Relaxed structures: SrZr0.25Ti0.75O3/K0.5Ag0.5NbO3 on SrTiO3(001)

Each layer is strained to the substrate's lattice, and an alloy is one ordered cell. In a superlattice, the layers' middles were held while the interfaces relaxed.

A superlattice of the two layers (Ag6K5Nb11O72Sr13Ti10Zr3), relaxed in r2SCAN:
120
Lattice="5.524 0 0 0 5.524 0 0 -0.0002 48.103" pbc="T T T"
O 4.248 4.011 0.012
Nb 0.008 0.04 0.053
K 2.781 0.001 1.917
Ag 0.059 2.798 1.911
O 0.079 0.111 1.966
O 2.632 2.69 1.962
O 4.343 3.944 3.776
Nb 2.777 2.845 3.908
Nb 5.504 0.077 4.048
O 3.976 1.178 3.965
O 1.542 4.278 3.973
O 1.237 1.501 4.147
K 2.724 0.043 5.995
Ag 5.504 2.784 5.989
O 2.927 2.851 5.993
O 5.422 5.344 5.986
O 1.241 1.521 7.79
Nb 0 0 7.999
O 4.002 1.24 7.999
Nb 2.762 2.762 7.999
O 1.522 4.284 7.999
O 4.283 4.003 8.207
O 0.103 0.171 9.998
Ag 0.02 2.742 9.998
O 2.591 2.659 9.998
K 2.79 5.496 9.998
O 4.283 4.003 11.789
Nb 0 0 11.998
O 4.002 1.24 11.998
Nb 2.762 2.762 11.998
O 1.522 4.284 11.998
O 1.241 1.521 12.207
K 2.734 0.028 13.998
Ag 5.504 2.782 13.998
O 2.933 2.865 13.998
O 5.421 5.353 13.998
O 1.205 1.548 15.759
Nb 0.072 0.021 15.952
O 3.97 1.226 16.003
Nb 2.842 2.757 16.045
O 1.488 4.288 16.001
O 4.256 4.031 16.217
O 0.122 0.223 17.995
Ag 0.056 2.738 17.975
O 2.553 2.655 17.987
K 2.792 5.497 17.981
O 4.373 3.922 19.687
Nb 5.454 5.494 19.926
O 3.961 1.161 20.048
Nb 2.704 2.782 20.08
O 1.637 4.377 20.05
O 1.265 1.52 20.281
O 5.361 5.286 21.919
O 2.994 2.922 21.965
Sr 2.684 0.08 22.081
Ag 5.468 2.776 22.144
O 1.197 1.662 23.816
Zr 5.501 5.519 23.979
O 3.826 1.184 24.091
Ti 2.758 2.778 24.147
O 1.666 4.36 24.086
O 4.274 3.91 24.323
O 0.102 0.128 26.1
Sr 0.012 2.729 26.11
O 2.616 2.656 26.058
Sr 2.773 5.491 26.104
O 4.078 4.208 27.94
O 4.202 1.464 28.03
O 1.313 4.082 28.037
Ti 0.011 5.479 28.007
O 1.452 1.322 28.145
Ti 2.757 2.702 28.074
Sr 5.519 2.747 29.96
O 2.794 2.801 30.016
Sr 2.775 5.493 29.96
O 5.475 5.498 29.964
Zr 0 0 32.037
O 3.804 1.136 32.038
O 1.136 1.72 32.037
Ti 2.762 2.762 32.037
O 4.388 3.804 32.038
O 1.72 4.387 32.037
O 0.001 0 34.114
Sr 2.762 0 34.122
Sr 0 2.762 34.122
O 2.761 2.762 34.068
Ti 0 0 36.054
O 1.47 1.292 36.054
O 4.231 1.47 36.053
Ti 2.762 2.762 36.054
O 1.293 4.053 36.054
O 4.053 4.231 36.053
O -0.001 0 37.993
Sr 2.762 0 37.986
Sr 0 2.762 37.986
O 2.763 2.762 38.04
Zr 0.004 0 40.088
O 3.803 1.136 40.073
O 1.132 1.724 40.054
Ti 2.759 2.756 40.068
O 4.383 3.806 40.1
O 1.721 4.388 40.076
O 2.727 2.727 42.114
O 0.03 0.033 42.164
Sr 2.77 0.004 42.171
Sr 0.015 2.759 42.177
O 4.051 4.218 44.036
O 4.206 1.455 44.106
Ti 2.799 2.773 44.081
O 1.294 4.062 44.107
Ti 0.03 5.523 44.133
O 1.442 1.305 44.176
Sr 2.776 0.009 46.046
Sr 0.012 2.775 46.069
O 2.833 2.82 46.079
O 5.454 5.444 46.063
O 1.353 1.41 47.873
O 4.073 1.281 47.959
O 1.474 4.184 47.954
Ti 2.766 2.801 48.054
